Relaxed point defects in CoMn3Si4 (R3)

Each is one defect in a periodic cell, named by the atoms that it adds and removes. Nearby atoms may have rearranged, and its site needn't be the most stable one. Unless it was free, the lattice is the bulk crystal's, which may come from another functional.

One Mn vacancy (Co9Mn26Si36, net moment 53.1 μB), relaxed in r2SCAN:
71
Lattice="3.197 -5.5373 -7.79 3.197 5.5373 -7.79 6.394 0 7.79" pbc="T T T"
Co 6.365 -0.01 -14.452
Si 5.811 -1.502 -12.585
Si 7.892 0.316 -12.593
Si 5.564 1.38 -12.627
Mn 4.848 -0.112 -10.781
Mn 7.246 -1.349 -10.734
Mn 7.088 1.413 -10.746
Si 5.382 -2.446 -9.984
Si 8.979 0.334 -10.027
Si 4.834 2.071 -9.983
Si 6.402 0.01 -8.993
Mn 4.783 -3.765 -8.159
Mn 7.059 -2.29 -8.152
Mn 4.092 0.536 -8.151
Mn 10.458 0.558 -8.149
Mn 8.035 1.745 -8.147
Mn 3.889 3.259 -8.14
Si 8.595 -0.599 -7.387
Si 5.821 2.223 -7.398
Si 4.74 -1.659 -7.338
Co 6.388 -0.006 -6.747
Si 6.314 -3.727 -6.393
Si 3.185 1.839 -6.357
Si 9.61 1.88 -6.341
Mn 7.994 -1.984 -5.564
Mn 7.275 2.396 -5.556
Mn 4.832 3.598 -5.567
Mn 3.882 -0.446 -5.537
Mn 10.297 -0.386 -5.542
Si 5.771 -1.539 -4.811
Si 7.965 0.235 -4.811
Si 5.398 1.239 -4.807
Co 6.41 -3.714 -4.15
Co 3.204 1.832 -4.115
Co 9.616 1.824 -4.085
Si 3.244 -2.005 -3.847
Si 9.586 -1.83 -3.783
Si 6.364 3.688 -3.745
Mn 7.266 -1.301 -2.97
Mn 4.799 -0.144 -2.956
Mn 7.088 1.406 -2.96
Si 5.362 -2.48 -2.266
Si 7.975 -3.465 -2.202
Si 2.594 0.386 -2.153
Si 9.017 0.365 -2.206
Si 4.808 2.082 -2.207
Si 8.6 3.094 -2.199
Co 3.181 -1.816 -1.548
Co 9.578 -1.824 -1.543
Co 6.413 3.691 -1.483
Si 6.391 0 -1.171
Mn 7.091 -2.287 -0.378
Mn 4.116 0.534 -0.352
Mn 8.032 1.727 -0.362
Si 4.772 -1.589 0.369
Si 8.619 -0.62 0.416
Si 2.165 -0.494 0.375
Si 5.8 2.172 0.392
Si 7.973 3.93 0.4
Si 9.056 -3.351 0.538
Co 6.416 -0.018 1.081
Mn 3.858 -0.439 2.238
Mn 7.259 2.397 2.233
Mn 8.038 -1.938 2.251
Si 5.821 -1.52 2.971
Si 7.988 0.238 2.986
Si 5.401 1.231 2.988
Mn 7.286 -1.295 4.845
Mn 4.842 -0.13 4.831
Mn 7.069 1.424 4.817
Si 6.407 0.041 6.653

One Co vacancy (Co8Mn27Si36, net moment 55.1 μB), relaxed in r2SCAN:
71
Lattice="3.197 -5.5373 -7.79 3.197 5.5373 -7.79 6.394 0 7.79" pbc="T T T"
Si 5.811 -1.52 -12.595
Si 8.002 0.255 -12.595
Si 5.369 1.265 -12.595
Mn 7.275 -1.293 -10.753
Mn 4.834 -0.116 -10.753
Mn 7.073 1.409 -10.753
Si 5.398 -2.452 -9.967
Si 9.015 0.363 -9.967
Si 4.769 2.089 -9.967
Si 6.394 0 -8.935
Mn 4.787 -3.788 -8.14
Mn 7.097 -2.293 -8.146
Mn 4.057 0.538 -8.146
Mn 10.478 0.503 -8.14
Mn 8.028 1.755 -8.146
Mn 3.917 3.286 -8.14
Si 4.802 -1.609 -7.421
Si 8.584 -0.574 -7.421
Si 5.796 2.183 -7.421
Co 6.394 0 -6.678
Si 6.356 -3.706 -6.375
Si 9.623 1.82 -6.375
Si 3.203 1.886 -6.375
Mn 4.067 -3.154 -5.564
Mn 8.035 -1.967 -5.575
Mn 3.87 -0.437 -5.575
Mn 10.289 -0.438 -5.564
Mn 7.277 2.404 -5.575
Mn 4.826 3.592 -5.564
Si 5.808 -1.494 -4.816
Si 7.981 0.24 -4.816
Si 5.393 1.254 -4.816
Co 6.411 -3.688 -4.105
Co 3.192 1.83 -4.105
Co 9.58 1.859 -4.105
Si 9.595 -1.852 -3.784
Si 3.19 -1.846 -3.784
Si 6.398 3.698 -3.784
Mn 7.272 -1.296 -2.968
Mn 4.832 -0.113 -2.968
Mn 7.077 1.409 -2.968
Si 7.956 -3.462 -2.177
Si 5.4 -2.442 -2.198
Si 2.615 0.378 -2.177
Si 9.006 0.36 -2.198
Si 4.776 2.082 -2.198
Si 8.611 3.084 -2.177
Co 3.2 -1.836 -1.551
Co 9.581 -1.848 -1.551
Co 6.401 3.684 -1.551
Si 6.394 0 -1.159
Mn 7.066 -2.273 -0.353
Mn 4.09 0.555 -0.353
Mn 8.027 1.718 -0.353
Si 8.989 -3.463 0.346
Si 2.098 -0.516 0.346
Si 8.095 3.979 0.346
Si 4.761 -1.594 0.369
Si 8.591 -0.617 0.369
Si 5.829 2.211 0.369
Co 6.394 0 1.097
Mn 8.017 -1.96 2.215
Mn 3.885 -0.425 2.215
Mn 7.28 2.386 2.215
Si 5.81 -1.48 2.996
Si 7.968 0.234 2.996
Si 5.404 1.246 2.996
Mn 7.266 -1.273 4.856
Mn 4.855 -0.119 4.856
Mn 7.061 1.392 4.856
Si 6.394 0 6.824

One Si vacancy (Co9Mn27Si35, net moment 60.2 μB), relaxed in r2SCAN:
71
Lattice="3.197 -5.5373 -7.79 3.197 5.5373 -7.79 6.394 0 7.79" pbc="T T T"
Co 6.398 0.002 -14.503
Si 5.815 -1.481 -12.59
Si 7.964 0.231 -12.588
Si 5.379 1.246 -12.603
Mn 4.819 -0.125 -10.751
Mn 7.274 -1.297 -10.746
Mn 7.054 1.411 -10.748
Si 5.412 -2.438 -9.975
Si 9.005 0.371 -10.011
Si 4.767 2.089 -10.001
Si 6.397 0 -8.95
Mn 4.084 0.549 -8.162
Mn 10.473 0.56 -8.178
Mn 8.026 1.733 -8.152
Mn 4.851 -3.812 -8.137
Mn 7.093 -2.275 -8.139
Mn 3.872 3.254 -8.149
Si 4.788 -1.605 -7.392
Si 8.605 -0.597 -7.388
Si 5.81 2.209 -7.391
Co 6.395 0.003 -6.697
Si 3.212 1.827 -6.359
Si 9.599 1.841 -6.358
Si 6.438 -3.691 -6.325
Mn 4.068 -3.14 -5.561
Mn 3.865 -0.433 -5.553
Mn 10.278 -0.44 -5.552
Mn 4.814 3.572 -5.555
Mn 8.024 -1.989 -5.544
Mn 7.272 2.405 -5.547
Si 5.795 -1.475 -4.791
Si 7.997 0.244 -4.805
Si 5.389 1.258 -4.805
Co 6.291 -3.672 -4.079
Co 3.19 1.846 -4.104
Co 9.589 1.865 -4.103
Si 9.565 -1.886 -3.767
Si 3.181 -1.839 -3.757
Si 6.386 3.716 -3.779
Mn 7.267 -1.287 -2.976
Mn 4.82 -0.098 -2.962
Mn 7.07 1.43 -2.973
Si 7.97 -3.437 -2.317
Si 5.382 -2.433 -2.214
Si 2.613 0.345 -2.206
Si 8.994 0.361 -2.206
Si 4.78 2.084 -2.185
Si 8.596 3.09 -2.208
Co 3.194 -1.852 -1.507
Co 9.599 -1.833 -1.507
Co 6.391 3.695 -1.519
Si 6.401 0.001 -1.197
Mn 7.089 -2.306 -0.4
Mn 4.083 0.526 -0.36
Mn 8.023 1.738 -0.357
Si 9.018 -3.338 0.367
Si 4.793 -1.616 0.402
Si 2.2 -0.606 0.403
Si 8.613 -0.611 0.383
Si 7.956 3.943 0.385
Si 5.77 2.123 0.482
Co 6.452 -0.057 1.014
Mn 8.044 -1.972 2.22
Mn 3.911 -0.37 2.229
Mn 7.296 2.378 2.234
Si 5.842 -1.443 2.948
Si 7.886 0.229 2.983
Mn 7.266 -1.292 4.834
Mn 4.848 -0.11 4.784
Mn 7.088 1.439 4.855
Si 6.394 -0.001 6.621
